Relaxed structures from a DFT study of these cases:
- tetrakis(dimethylamido)titanium adsorbed on a full inhibitor layer of (dimethylamino)trimethylsilane (bound by SiMe3(NMe2) + H* → SiC3H9* + C2H7N; 3.4 per nm²) on amorphous TiO2 with 4.1 OH per nm²
- the reaction O-[C3H9Si]* + Ti(NMe2)4 → O-Ti(NMe2)3* + [C3H9Si]NMe2 (Ti(NMe2)4 = tetrakis(dimethylamido)titanium) at a full inhibitor layer of (dimethylamino)trimethylsilane (bound by SiMe3(NMe2) + H* → SiC3H9* + C2H7N; 3.4 per nm²) on amorphous TiO2 with 4.1 OH per nm²
- tetrakis(dimethylamido)titanium adsorbed on a full inhibitor layer of (dimethylamino)trimethylsilane (bound by SiMe3(NMe2) + H* → SiC3H9* + C2H7N; 3.4 per nm²), less one molecule per cell, on amorphous TiO2 with 4.1 OH per nm²
- the reaction O-H* + Ti(NMe2)4 → O-Ti(NMe2)3* + HNMe2 (Ti(NMe2)4 = tetrakis(dimethylamido)titanium) at a full inhibitor layer of (dimethylamino)trimethylsilane (bound by SiMe3(NMe2) + H* → SiC3H9* + C2H7N; 3.4 per nm²), less one molecule per cell, on amorphous TiO2 with 4.1 OH per nm²
- the reaction O-[C3H9Si]* + Ti(NMe2)4 → O-Ti(NMe2)3* + [C3H9Si]NMe2 (Ti(NMe2)4 = tetrakis(dimethylamido)titanium) at a full inhibitor layer of (dimethylamino)trimethylsilane (bound by SiMe3(NMe2) + H* → SiC3H9* + C2H7N; 3.4 per nm²), less one molecule per cell, on amorphous TiO2 with 4.1 OH per nm²

They can include metastable forms and reference structures, such as a clean host or a free molecule. Learned potentials proposed many of the starting structures, and made any amorphous part.

A slab (C20H62N4O75Si4Ti37), relaxed in r2SCAN+rVV10 with the first 47 atoms held:
202
Lattice="13 0 0 -6.5 11.2583 0 0 0 32.5" pbc="T T F"
O 7.145 3.862 6
O -3.152 5.491 6.403
O 4.19 3.112 6.476
O 3.922 0.177 6.751
Ti 8.773 4.061 6.781
O -2.293 8.465 6.923
O 9.6 2.466 7.042
Ti 5.65 3.967 7.07
Ti -2.344 6.75 7.476
Ti 3.905 1.723 7.724
O 5.365 5.664 7.66
Ti -2.189 10.043 7.885
O -0.652 6.258 7.987
Ti 9.406 1.253 8.396
O 8.118 4.448 8.43
O 4.618 8.38 8.356
O 4.009 11.092 8.418
O 5.609 2.754 8.466
O 7.615 0.843 8.588
O 2.293 1.978 8.579
O -0.467 9.516 8.633
O -3.709 9.711 8.83
Ti 5.281 6.845 9.042
O 4.681 0.531 9.054
O -3.212 6.684 9.059
O 7.301 7.459 9.077
O 1.489 4.777 9.332
O 6.505 10.214 9.358
Ti 4.756 9.804 9.48
Ti 6.247 1.338 9.596
Ti 8.244 5.801 9.605
Ti 0.101 5.889 9.558
Ti -5.105 9.102 9.731
O 9.809 2.031 9.945
O 3.756 6.204 9.909
Ti 1.299 1.832 10.098
Ti 0.307 9.35 10.187
O 2.165 9.78 10.227
O -0.526 1.768 10.281
O 6.402 5.481 10.282
O 0.693 7.411 10.531
Ti 2.87 4.807 10.566
O -1.097 5.112 10.661
O 4.293 3.589 10.766
O 5.373 8.192 10.752
O -0.17 11.157 10.923
O 1.778 0.325 10.963
O 6.789 2.582 11.069
Ti 10.977 1.413 11.207
O 8.907 5.048 11.154
O 1.807 3.081 11.333
O -1.37 8.971 11.263
O 4.435 10.679 11.297
Ti 5.811 4.247 11.445
O -4.338 8.79 11.42
Ti -2.451 4.949 11.841
Ti 2.681 10.117 11.958
O 8.868 0.718 12.07
O 10.75 3.07 12.109
O 1.915 5.506 12.097
Ti 1.475 7.284 12.315
Ti 5.064 7.475 12.334
Ti -2.778 8.589 12.339
O 4.639 5.573 12.429
O 3.105 8.068 12.363
O 0.933 9.366 12.447
Ti 7.574 1.84 12.643
O -2.423 6.761 12.555
Ti -0.702 10.482 12.645
Ti 2.122 0.018 12.702
O -2.675 10.666 12.718
O 6.798 6.953 12.938
O 11.807 1.169 13.13
Ti 1.783 3.347 13.185
O 6.292 3.907 13.328
O 6.41 0.718 13.48
O -5.697 10.254 13.467
O 2.026 1.592 13.558
O 5.361 8.829 13.578
O -2.276 4.726 13.807
O 8.531 2.761 13.874
Ti -1.541 2.974 13.914
O 0.18 3.632 13.947
O 0.502 6.967 13.928
O -1.259 9.142 13.923
O 3.424 10.403 13.937
Ti 5.356 10.732 13.873
Ti 7.28 8.304 14.001
O 3.217 3.943 14.147
H 0.212 6.049 14.051
O -3.819 8.144 14.062
Ti 4.747 4.843 14.194
Ti -2.979 6.42 14.43
Ti 7.632 3.971 14.954
O 8.468 5.549 14.996
O 4.451 6.405 15.032
H 2.505 0.232 15.383
H 4.896 1.224 15.406
Ti -0.548 8.362 15.354
O 10.89 2.457 15.542
O 1.199 9.004 15.508
O -1.678 6.835 15.555
Ti 2.704 9.953 15.591
O 5.776 11.016 15.57
O 6.789 8.011 15.714
O 5.811 4.11 15.752
H -4.156 9.8 15.924
H 6.444 1.039 16.233
C -4.336 10.842 16.189
Ti 5.104 7.566 16.313
O 8.951 0.296 16.412
C 5.406 1.349 16.365
H 0.607 2.456 16.432
H 2.84 2.815 16.372
O 8.203 3.16 16.494
O 3.903 8.939 16.47
Ti 9.553 1.978 16.69
O -1.191 9.217 16.828
Si -6.058 11.245 16.757
H 3.089 4.468 16.887
Si 5.208 3.092 16.954
H -3.688 11.058 17.041
H 4.939 0.651 17.06
C 3.375 3.433 17.092
C 0.379 1.773 17.252
H -0.612 2.021 17.623
H 7.468 6.301 17.65
O 5.183 6.81 17.891
H 2.655 7.019 17.944
H 1.099 1.947 18.056
H 3.011 3.158 18.086
H 6.718 9.149 18.097
H 8.572 7.573 18.179
C 6.503 10.21 18.233
H 7.031 0.057 18.415
O 10.157 2.068 18.384
H -1.822 4.937 18.43
H 1.507 5.725 18.366
C 8.071 6.64 18.487
Si -1.074 9.42 18.459
H 1.381 9.782 18.488
H 5.447 10.319 18.479
C 6.037 3.419 18.592
H 6.925 2.799 18.722
H -0.347 4.014 18.701
H 6.364 4.459 18.677
H 3.778 5.106 18.721
H 8.867 5.897 18.657
C 2.26 6.417 18.762
H -0.428 7.041 18.753
H 3.951 0.165 18.929
C 0.508 10.32 18.863
H 3.375 8.835 19.001
H -3.467 9.906 18.955
H -5.916 10.541 19.099
C -1.282 4.334 19.164
H -2.109 7.306 19.176
C -1.107 7.734 19.249
C -2.509 10.367 19.203
H 5.354 3.202 19.419
N 3.348 5.69 19.434
H 1.774 7.074 19.483
Si 10.701 2.877 19.719
N 7.277 6.829 19.686
H 3.874 10.306 19.82
Ti 5.34 6.864 19.864
H 0.622 10.431 19.945
H 2.013 4.145 20.03
H -1.039 4.985 20.008
C 3.64 9.244 19.976
H 8.618 4.128 20.072
H -0.462 1.27 20.172
H -0.839 7.775 20.308
H -2.397 10.319 20.291
C 2.783 4.8 20.456
H -4.394 8.177 20.63
N 4.753 8.528 20.558
H 2.752 9.204 20.627
C 9.216 3.445 20.679
C 11.738 1.728 20.756
C 8.148 7.187 20.787
H 3.573 4.2 20.902
H 8.975 6.467 20.89
H 8.578 2.603 20.958
H 6.894 4.598 21.12
H 11.133 0.927 21.186
H 2.322 5.401 21.24
H 5.824 10.159 21.353
H -0.804 2.275 21.585
H 9.498 3.972 21.594
N 5.38 5.957 21.602
H 7.599 7.208 21.728
C 5.328 9.236 21.678
C 6.201 4.815 21.926
H 5.599 3.908 22.114
H 6.06 8.615 22.193
H 4.552 9.519 22.405
H 3.821 7.069 22.47
C 4.513 6.265 22.719
H 6.786 4.99 22.844
H 3.925 5.389 23.038
H 5.099 6.577 23.599

A slab (C18H55N3O75Si4Ti37), relaxed in r2SCAN+rVV10 with the first 47 atoms held:
192
Lattice="13 0 0 -6.5 11.2583 0 0 0 32.5" pbc="T T F"
O 7.145 3.862 6
O -3.152 5.491 6.403
O 4.19 3.112 6.476
O 3.922 0.177 6.751
Ti 8.773 4.061 6.781
O -2.293 8.465 6.923
O 9.6 2.466 7.042
Ti 5.65 3.967 7.07
Ti -2.344 6.75 7.476
Ti 3.905 1.723 7.724
O 5.365 5.664 7.66
Ti -2.189 10.043 7.885
O -0.652 6.258 7.987
Ti 9.406 1.253 8.396
O 8.118 4.448 8.43
O 4.618 8.38 8.356
O 4.009 11.092 8.418
O 5.609 2.754 8.466
O 7.615 0.843 8.588
O 2.293 1.978 8.579
O -0.467 9.516 8.633
O -3.709 9.711 8.83
Ti 5.281 6.845 9.042
O 4.681 0.531 9.054
O -3.212 6.684 9.059
O 7.301 7.459 9.077
O 1.489 4.777 9.332
O 6.505 10.214 9.358
Ti 4.756 9.804 9.48
Ti 6.247 1.338 9.596
Ti 8.244 5.801 9.605
Ti 0.101 5.889 9.558
Ti -5.105 9.102 9.731
O 9.809 2.031 9.945
O 3.756 6.204 9.909
Ti 1.299 1.832 10.098
Ti 0.307 9.35 10.187
O 2.165 9.78 10.227
O -0.526 1.768 10.281
O 6.402 5.481 10.282
O 0.693 7.411 10.531
Ti 2.87 4.807 10.566
O -1.097 5.112 10.661
O 4.293 3.589 10.766
O 5.373 8.192 10.752
O -0.17 11.157 10.923
O 1.778 0.325 10.963
O 6.78 2.582 11.081
Ti 10.977 1.41 11.202
O 8.899 5.04 11.152
O 1.815 3.072 11.343
O -1.378 8.97 11.261
O 4.434 10.682 11.286
Ti 5.807 4.25 11.449
O -4.339 8.803 11.422
Ti -2.457 4.945 11.834
Ti 2.682 10.124 11.954
O 8.863 0.722 12.071
O 10.738 3.062 12.106
O 1.925 5.518 12.084
Ti 1.487 7.286 12.304
Ti 5.063 7.486 12.337
Ti -2.78 8.587 12.342
O 4.634 5.584 12.425
O 3.113 8.08 12.362
O 0.932 9.362 12.435
O -2.442 6.758 12.545
Ti 2.124 0.004 12.704
Ti 7.563 1.833 12.653
Ti -0.701 10.477 12.65
O -2.673 10.664 12.727
O 6.795 6.949 12.955
O 11.849 1.174 13.11
Ti 1.791 3.304 13.194
O 6.258 3.914 13.345
O 6.406 0.706 13.5
O -5.666 10.24 13.515
O 2.022 1.557 13.603
O 5.378 8.841 13.582
O -2.281 4.722 13.793
O 8.491 2.766 13.887
Ti -1.528 2.98 13.895
O 0.188 3.653 13.923
O 0.5 6.916 13.907
O -1.259 9.126 13.92
O 3.459 10.441 13.905
Ti 5.392 10.75 13.876
H 0.213 5.993 14.004
Ti 7.27 8.279 14.04
O -3.834 8.14 14.07
O 3.215 3.92 14.152
Ti 4.723 4.855 14.192
Ti -2.992 6.411 14.422
Ti 7.588 3.981 14.973
O 8.455 5.543 15.001
O 4.374 6.433 15.001
Ti -0.474 8.293 15.286
O 1.272 8.995 15.344
H 4.21 1.562 15.353
O 10.886 2.456 15.508
O -1.678 6.816 15.52
Ti 2.726 9.981 15.54
O 5.775 11.059 15.574
O 6.734 7.94 15.748
O 5.77 4.173 15.782
H -3.956 10.801 15.751
H 1.082 2.288 16.044
H 5.763 1.087 16.053
C 4.796 1.547 16.277
Ti 5.035 7.55 16.297
O 8.95 0.3 16.405
O 3.939 8.985 16.428
O 8.187 3.167 16.492
H 2.657 4.033 16.548
H -4.616 9.384 16.588
C -4.527 10.469 16.62
Ti 9.542 1.99 16.655
Si 0.339 0.076 16.842
O -0.949 9.086 16.845
H 4.282 0.891 16.982
C 0.652 1.899 16.968
Si 5.001 3.251 16.987
H -0.252 2.464 17.19
C 3.372 4.073 17.368
H -3.923 10.714 17.501
H 3.532 5.115 17.645
H 1.377 2.073 17.767
O 5.001 6.848 17.937
H -0.967 4.622 18.008
H 1.751 7.833 17.971
H -2.617 5.23 18.074
H 0.391 6.71 18.123
H 2.923 3.572 18.229
O 10.198 2.134 18.325
H 8.494 7.549 18.436
Si -0.4 9.037 18.401
H 5.959 9.63 18.416
C 6.021 10.72 18.388
H 1.301 10.877 18.386
H 6.159 0.226 18.541
H 6.927 2.667 18.465
C 0.831 7.628 18.526
H 5.016 11.132 18.487
C 5.976 3.185 18.567
H 7.493 6.1 18.591
C -1.815 4.793 18.676
H 3.491 9.358 18.939
C 0.336 10.688 18.856
H 6.147 4.182 18.977
C 8.004 6.883 19.161
H 5.371 2.641 19.301
H -2.332 7.777 19.32
H 6.598 11.036 19.262
H -1.507 5.539 19.414
H -2.587 9.519 19.42
Si 10.659 3.207 19.5
C -1.843 8.727 19.535
H 1.112 7.424 19.563
H -0.047 2.32 19.809
H 8.786 6.398 19.761
Ti 5.277 7.099 19.776
H 0.46 10.767 19.94
N 7.072 7.606 20.007
C 3.402 9.412 20.026
H 8.358 3.892 20.088
H 3.104 5.492 20.141
H -4.809 9.379 20.18
H 2.34 9.316 20.284
H 3.727 10.415 20.34
C -0.915 2.475 20.452
C 9.206 3.475 20.634
H 3.765 3.906 20.553
H -1.525 8.718 20.581
N 4.18 8.375 20.668
C 3.758 4.966 20.845
N 5.09 5.533 20.839
C 7.7 8.625 20.809
H 11.814 1.511 20.889
H 8.879 2.529 21.075
H -0.616 3.142 21.265
H 6.958 9.126 21.43
H 6.105 3.814 21.525
H 9.453 4.158 21.452
H -4.523 8.196 21.459
H 6.961 5.352 21.739
C 5.979 4.881 21.765
H 3.297 5.034 21.843
C 3.971 8.362 22.1
H 2.911 8.204 22.349
H 4.268 9.321 22.549
H 4.558 7.572 22.57
H 5.593 4.937 22.795

A slab (C12H38O75Si4Ti36), relaxed in r2SCAN+rVV10 with the first 47 atoms held:
165
Lattice="13 0 0 -6.5 11.2583 0 0 0 30" pbc="T T F"
O 7.145 3.862 6
O -3.152 5.491 6.403
O 4.19 3.112 6.476
O 3.922 0.177 6.751
Ti 8.773 4.061 6.781
O -2.293 8.465 6.923
O 9.6 2.466 7.042
Ti 5.65 3.967 7.07
Ti -2.344 6.75 7.475
Ti 3.905 1.723 7.724
O 5.365 5.664 7.66
Ti -2.189 10.043 7.885
O -0.652 6.258 7.987
Ti 9.406 1.253 8.396
O 8.118 4.448 8.43
O 4.618 8.38 8.356
O 4.009 11.092 8.418
O 5.609 2.754 8.466
O 7.615 0.843 8.588
O 2.293 1.978 8.579
O -0.467 9.516 8.633
O -3.709 9.711 8.83
Ti 5.281 6.845 9.042
O 4.681 0.531 9.054
O -3.212 6.684 9.059
O 7.301 7.459 9.077
O 1.489 4.777 9.332
O 6.505 10.214 9.357
Ti 4.756 9.804 9.48
Ti 6.247 1.338 9.596
Ti 8.244 5.801 9.605
Ti 0.101 5.889 9.558
Ti -5.105 9.102 9.731
O 9.809 2.031 9.945
O 3.756 6.204 9.909
Ti 1.299 1.832 10.098
Ti 0.307 9.35 10.187
O 2.165 9.78 10.227
O -0.526 1.768 10.281
O 6.402 5.481 10.282
O 0.693 7.411 10.531
Ti 2.87 4.807 10.566
O -1.097 5.112 10.661
O 4.293 3.589 10.766
O 5.373 8.192 10.752
O -0.17 11.157 10.923
O 1.778 0.325 10.963
O 6.781 2.58 11.081
Ti 10.978 1.407 11.201
O 8.9 5.04 11.151
O -1.38 8.965 11.243
O 1.809 3.076 11.342
O 4.43 10.681 11.286
Ti 5.804 4.251 11.446
O -4.351 8.798 11.435
Ti -2.457 4.943 11.835
Ti 2.686 10.112 11.957
O 8.873 0.711 12.079
O 10.744 3.06 12.105
O 1.915 5.514 12.086
Ti 1.485 7.288 12.307
Ti 5.065 7.484 12.334
Ti -2.768 8.584 12.331
O 4.628 5.581 12.404
O 3.111 8.081 12.364
O 0.931 9.359 12.431
O -2.437 6.754 12.545
Ti 7.567 1.822 12.641
Ti 2.143 0.038 12.706
Ti -0.699 10.486 12.651
O -2.662 10.671 12.716
O 6.807 6.963 12.913
O 11.838 1.17 13.122
Ti 1.778 3.336 13.195
O 6.231 3.917 13.351
O 6.407 0.706 13.509
O 5.395 8.874 13.535
O -5.65 10.287 13.521
O 2.057 1.593 13.597
O 8.48 2.803 13.839
O -2.287 4.719 13.794
Ti -1.545 2.971 13.899
O 0.173 3.64 13.937
O 0.522 6.929 13.925
Ti 7.314 8.329 13.944
O -1.256 9.113 13.891
Ti 5.377 10.757 13.906
H 0.232 6.008 14.034
O 3.451 10.439 13.958
O -3.811 8.141 14.065
O 3.179 3.978 14.172
Ti 4.714 4.868 14.179
Ti -2.989 6.404 14.428
O 4.446 6.498 14.918
Ti 7.564 3.977 14.962
O 8.462 5.523 15.023
Ti -0.481 8.314 15.283
H 4.151 1.669 15.396
O 1.256 9.032 15.383
O 10.833 2.437 15.498
O -1.667 6.811 15.516
Ti 2.74 9.972 15.609
O 5.759 11.023 15.613
O 6.791 8.018 15.659
O 5.741 4.219 15.785
H -4.06 10.62 15.891
H 5.64 1.136 16.189
H 1.298 2.115 16.172
Ti 5.134 7.581 16.22
C 4.688 1.648 16.35
O 9 0.262 16.539
O 8.112 3.095 16.455
O 3.938 8.91 16.461
H 2.622 4.258 16.554
Ti 9.524 1.994 16.69
O -1.048 9.136 16.784
C -4.61 10.387 16.806
Si 0.261 0.024 16.939
H -4.686 9.304 16.891
H 4.102 1.037 17.038
C 0.653 1.836 17.01
H -0.233 2.467 16.987
Si 4.934 3.365 17.019
C 3.32 4.224 17.39
H -3.99 10.744 17.636
H -1.414 5.067 17.726
H 3.501 5.237 17.751
O 5.38 6.76 17.82
H 1.205 2.046 17.93
H 6.22 6.344 18.04
H 0.665 6.985 18.122
H 2.833 3.674 18.202
O 10.185 2.345 18.321
H 1.683 8.422 18.254
Si -0.726 9.036 18.402
H 6.859 2.833 18.521
H -0.131 4.141 18.513
H 5.681 9.639 18.47
C 5.842 10.718 18.456
H 0.444 11.206 18.486
H 4.869 11.206 18.549
C 5.9 3.339 18.609
C 0.777 7.945 18.635
C -1.087 4.641 18.68
H -2.491 7.347 18.747
H 8.692 4.951 18.933
H 5.252 0.137 18.959
H 6.068 4.341 19.009
C -0.374 10.747 19.049
C -2.22 8.288 19.233
H -3.082 8.955 19.168
H 5.297 2.802 19.348
H 6.429 10.975 19.344
Si 10.628 3.51 19.418
H -0.908 5.475 19.364
H 0.943 7.724 19.693
C 9.119 4.52 19.843
H -0.084 10.718 20.103
H 8.344 3.92 20.323
H -2.032 8.082 20.29
H 9.379 5.344 20.513
H -0.82 2.032 20.641
C 11.305 2.628 20.91
H 10.562 1.952 21.339
H -1.393 3.335 21.686

A slab (C20H62N4O75Si4Ti37), relaxed in r2SCAN+rVV10 with the first 47 atoms held:
202
Lattice="13 0 0 -6.5 11.2583 0 0 0 32.5" pbc="T T F"
O 7.145 3.862 6
O -3.152 5.491 6.403
O 4.19 3.112 6.476
O 3.922 0.177 6.751
Ti 8.773 4.061 6.781
O -2.293 8.465 6.923
O 9.6 2.466 7.042
Ti 5.65 3.967 7.07
Ti -2.344 6.75 7.476
Ti 3.905 1.723 7.724
O 5.365 5.664 7.66
Ti -2.189 10.043 7.885
O -0.652 6.258 7.987
Ti 9.406 1.253 8.396
O 8.118 4.448 8.43
O 4.618 8.38 8.356
O 4.009 11.092 8.418
O 5.609 2.754 8.466
O 7.615 0.843 8.588
O 2.293 1.978 8.579
O -0.467 9.516 8.633
O -3.709 9.711 8.83
Ti 5.281 6.845 9.042
O 4.681 0.531 9.054
O -3.212 6.684 9.059
O 7.301 7.459 9.077
O 1.489 4.777 9.332
O 6.505 10.214 9.358
Ti 4.756 9.804 9.48
Ti 6.247 1.338 9.596
Ti 8.244 5.801 9.605
Ti 0.101 5.889 9.558
Ti -5.105 9.102 9.731
O 9.809 2.031 9.945
O 3.756 6.204 9.909
Ti 1.299 1.832 10.098
Ti 0.307 9.35 10.187
O 2.165 9.78 10.227
O -0.526 1.768 10.281
O 6.402 5.481 10.282
O 0.693 7.411 10.531
Ti 2.87 4.807 10.566
O -1.097 5.112 10.661
O 4.293 3.589 10.766
O 5.373 8.192 10.752
O -0.17 11.157 10.923
O 1.778 0.325 10.963
O 6.779 2.58 11.083
O 8.896 5.032 11.148
Ti 10.978 1.411 11.201
O -1.372 8.967 11.248
O 1.806 3.084 11.332
O 4.434 10.681 11.286
Ti 5.804 4.251 11.45
O -4.348 8.79 11.429
Ti -2.46 4.931 11.829
Ti 2.688 10.118 11.953
O 8.861 0.711 12.071
O 10.744 3.057 12.107
O 1.921 5.501 12.097
Ti 1.487 7.289 12.302
Ti 5.071 7.482 12.339
Ti -2.77 8.587 12.328
O 4.64 5.579 12.431
O 3.115 8.072 12.365
O 0.938 9.354 12.439
O -2.444 6.753 12.532
Ti 7.561 1.822 12.648
Ti 2.146 0.053 12.703
Ti -0.699 10.48 12.655
O -2.663 10.67 12.712
O 6.821 6.975 12.908
O 11.816 1.174 13.126
Ti 1.777 3.384 13.189
O 6.244 3.903 13.35
O 6.401 0.704 13.514
O -5.671 10.29 13.475
O 2.053 1.628 13.551
O 5.388 8.856 13.57
O 8.508 2.781 13.844
O -2.306 4.711 13.786
Ti -1.558 2.97 13.925
O 0.166 3.645 13.933
O 0.511 6.919 13.905
Ti 7.322 8.339 13.942
O -1.251 9.117 13.902
O 3.447 10.425 13.923
Ti 5.383 10.762 13.895
H 0.215 6 14.009
O -3.797 8.163 14.061
O 3.173 3.999 14.208
Ti 4.728 4.857 14.211
Ti -2.987 6.407 14.402
Ti 7.606 3.988 14.937
O 8.451 5.563 14.983
O 4.49 6.493 14.955
Ti -0.492 8.282 15.287
O 1.233 8.981 15.418
O -1.648 6.762 15.486
H 2.538 0.532 15.565
O 10.874 2.468 15.552
Ti 2.694 9.98 15.554
O 5.816 11.108 15.577
O 6.834 8.081 15.678
O 5.799 4.193 15.774
H -4.167 10.043 15.801
H 4.829 1.317 16.142
Ti 5.146 7.666 16.198
O 8.855 0.322 16.33
C -4.325 11.023 16.251
H 0.601 2.587 16.393
O 3.967 9.017 16.413
O 8.163 3.178 16.466
Ti 9.501 1.976 16.685
Si 0.434 0.144 16.799
H 2.894 3.607 16.778
O -1.153 8.988 16.819
H 6.416 1.242 16.9
C 5.403 1.628 17.02
H -3.684 11.067 17.137
Si 5.33 3.474 17.235
H -4.13 8.346 17.191
C 0.387 1.946 17.252
H -3.516 6.729 17.529
C 3.567 3.979 17.552
H 3.459 5.063 17.621
H -0.573 2.248 17.668
O 5.243 6.888 17.828
H 4.953 1.133 17.886
C -3.562 7.753 17.909
H 1.16 2.131 18.004
H 5.957 6.324 18.142
H 6.691 9.313 18.137
Si -1.852 8.446 18.216
H 7.158 4.835 18.257
H -0.784 6.219 18.289
C 6.447 10.37 18.265
O 9.938 1.931 18.413
H 2.232 9.062 18.379
H 3.242 3.555 18.508
H 5.374 10.454 18.454
H 1.452 10.636 18.53
C 6.44 4.091 18.616
H -4.134 7.737 18.842
C -0.764 7.104 18.931
H 7.058 3.286 19.017
H 0.273 7.43 19.031
C 1.971 9.856 19.093
H -2.756 10.588 19.103
H -6.026 10.727 19.156
H 5.858 4.512 19.44
C -1.948 9.906 19.378
H -1.013 10.466 19.351
H 4.207 8.548 19.592
H 6.91 0.903 19.666
H 9.344 5.539 19.688
N 3.162 10.37 19.741
H 1.265 9.428 19.82
H -0.771 2.875 19.867
H -1.118 6.799 19.92
Ti 9.843 0.993 20.029
C 3.928 9.298 20.345
H -2.121 9.588 20.408
H 9.005 4.017 20.516
C 9.493 4.991 20.621
C 6.981 1.179 20.72
H 0.406 1.841 20.699
H -2.434 4.808 20.716
C -0.573 2.334 20.792
H 4.849 9.677 20.788
H 6.286 2.017 20.879
N 11.378 1.376 21.051
N 8.332 1.556 21.076
H 6.628 6.443 21.092
H -3.921 8.214 21.136
H 3.352 8.783 21.129
H 6.613 0.331 21.318
H -0.497 3.064 21.611
C 6.944 5.972 22.027
C -3.559 7.695 22.027
H -2.467 7.736 22.011
H 6.5 4.974 22.055
Si 8.813 5.929 22.087
H 12.448 0.073 22.327
C 11.531 0.681 22.31
C 8.389 2.075 22.425
H 10.684 0.013 22.493
H 7.688 2.912 22.55
H 9.384 2.451 22.66
H 6.518 6.558 22.845
H -3.896 8.259 22.901
H -1.671 5.252 22.96
H 8.113 1.311 23.17
H 11.583 1.389 23.15
N 9.319 5.161 23.552
C -2.277 4.955 23.818
H -2.057 3.896 24.027
H 7.427 4.92 24.418
C 8.481 4.788 24.663
H -1.931 5.536 24.686
H 8.63 3.732 24.935
H 8.696 5.386 25.562

A slab (C15H47N3O75Si3Ti37), relaxed in r2SCAN+rVV10 with the first 47 atoms held:
180
Lattice="13 0 0 -6.5 11.2583 0 0 0 32.5" pbc="T T F"
O 7.145 3.862 6
O -3.152 5.491 6.403
O 4.19 3.112 6.476
O 3.922 0.177 6.751
Ti 8.773 4.061 6.781
O -2.293 8.465 6.923
O 9.6 2.466 7.042
Ti 5.65 3.967 7.07
Ti -2.344 6.75 7.476
Ti 3.905 1.723 7.724
O 5.365 5.664 7.66
Ti -2.189 10.043 7.885
O -0.652 6.258 7.987
Ti 9.406 1.253 8.396
O 8.118 4.448 8.43
O 4.618 8.38 8.356
O 4.009 11.092 8.418
O 5.609 2.754 8.466
O 7.615 0.843 8.588
O 2.293 1.978 8.579
O -0.467 9.516 8.633
O -3.709 9.711 8.83
Ti 5.281 6.845 9.042
O 4.681 0.531 9.054
O -3.212 6.684 9.059
O 7.301 7.459 9.077
O 1.489 4.777 9.332
O 6.505 10.214 9.358
Ti 4.756 9.804 9.48
Ti 6.247 1.338 9.596
Ti 8.244 5.801 9.605
Ti 0.101 5.889 9.558
Ti -5.105 9.102 9.731
O 9.809 2.031 9.945
O 3.756 6.204 9.909
Ti 1.299 1.832 10.098
Ti 0.307 9.35 10.187
O 2.165 9.78 10.227
O -0.526 1.768 10.281
O 6.402 5.481 10.282
O 0.693 7.411 10.531
Ti 2.87 4.807 10.566
O -1.097 5.112 10.661
O 4.293 3.589 10.766
O 5.373 8.192 10.752
O -0.17 11.157 10.923
O 1.778 0.325 10.963
O 6.782 2.578 11.078
O 8.893 5.033 11.149
Ti 10.978 1.409 11.201
O 1.81 3.082 11.333
O -1.374 8.97 11.251
O 4.43 10.679 11.289
Ti 5.809 4.248 11.444
O -4.348 8.804 11.432
Ti -2.461 4.936 11.827
Ti 2.684 10.122 11.955
O 8.857 0.715 12.07
O 10.749 3.059 12.098
O 1.926 5.507 12.099
Ti 1.49 7.291 12.307
Ti 5.071 7.481 12.339
Ti -2.771 8.592 12.331
O 4.649 5.575 12.425
O 3.115 8.077 12.362
O 0.935 9.358 12.441
O -2.443 6.758 12.529
Ti 2.136 0.036 12.703
Ti 7.56 1.83 12.652
Ti -0.699 10.483 12.654
O -2.665 10.673 12.713
O 6.819 6.979 12.911
O 11.826 1.17 13.122
Ti 1.794 3.363 13.188
O 6.264 3.897 13.339
O 6.403 0.708 13.512
O -5.678 10.282 13.494
O 2.047 1.607 13.56
O 5.377 8.855 13.575
O -2.296 4.714 13.777
O 8.515 2.768 13.861
Ti -1.528 2.977 13.899
O 0.189 3.656 13.929
O 0.545 6.959 13.938
O -1.26 9.122 13.904
O 3.434 10.435 13.944
Ti 5.367 10.757 13.903
Ti 7.313 8.334 13.959
H 0.259 6.039 14.062
O -3.804 8.155 14.065
O 3.203 3.967 14.19
Ti 4.745 4.842 14.199
Ti -2.978 6.407 14.401
O 4.48 6.474 14.939
Ti 7.621 3.98 14.951
O 8.461 5.555 14.982
Ti -0.51 8.317 15.309
O 10.914 2.475 15.521
O -1.633 6.765 15.477
O 1.185 9.078 15.466
H 2.472 0.361 15.572
Ti 2.699 10.003 15.591
O 5.772 11.077 15.599
O 6.808 8.051 15.688
O 5.803 4.17 15.767
H -4.237 9.891 15.924
H 4.795 1.266 15.978
Ti 5.12 7.628 16.203
C -4.389 10.899 16.309
O 3.921 8.964 16.428
O 8.973 0.321 16.453
H 0.623 2.5 16.457
O 8.201 3.187 16.481
H 6.403 1.206 16.703
Ti 9.576 2.02 16.69
H 2.837 3.534 16.685
Si 0.377 0.066 16.843
O -1.23 8.991 16.836
C 5.378 1.549 16.86
Si 5.272 3.379 17.172
H -3.74 11.004 17.183
C 0.395 1.863 17.315
H -4.147 8.063 17.307
C 3.508 3.883 17.47
H 3.412 4.967 17.561
H -3.357 6.505 17.564
H 4.97 0.992 17.709
H -0.544 2.201 17.751
O 5.225 6.8 17.806
C -3.487 7.507 17.977
H 1.188 2.009 18.054
H 5.961 6.263 18.113
H 6.411 9.217 18.113
Si -1.847 8.37 18.24
H 7.07 4.667 18.304
H -0.491 6.294 18.271
C 6.36 10.29 18.302
O 10.19 2.169 18.352
H 3.173 3.445 18.415
C 6.336 3.921 18.617
H 5.349 10.537 18.637
H 0.926 10.942 18.801
C -0.584 7.169 18.92
H -4.004 7.409 18.937
H 6.921 3.086 19.008
H 0.4 7.64 18.996
H -5.955 10.495 19.131
H -2.857 10.472 19.122
H 2.651 10.745 19.12
H 9.159 4.552 19.326
H 5.733 4.33 19.432
C -2.101 9.761 19.463
H -1.177 10.312 19.645
C 1.682 10.928 19.599
H -0.858 6.813 19.917
Ti 9.821 1.872 20.159
N 8.203 0.913 20.35
H 1.473 10.072 20.256
H 6.118 1.241 20.364
C 9.365 4.75 20.379
H -2.802 5.467 20.426
H -2.442 9.353 20.419
H -0.571 2.465 20.491
H 0.242 0.899 20.584
H 8.482 5.241 20.814
N 11.172 0.869 21.038
C -0.535 1.522 21.048
C 6.973 1.176 21.054
N 9.691 3.526 21.081
H 5.374 10.154 21.287
H 7.045 2.117 21.599
H 3.672 10.424 21.714
C 4.668 10.867 21.738
H 6.747 0.373 21.771
H -0.211 1.754 22.073
C 10.064 3.765 22.456
H -2.08 4.453 22.526
H 4.96 10.994 22.792
H 10.333 2.829 22.948
H 9.236 4.219 23.018
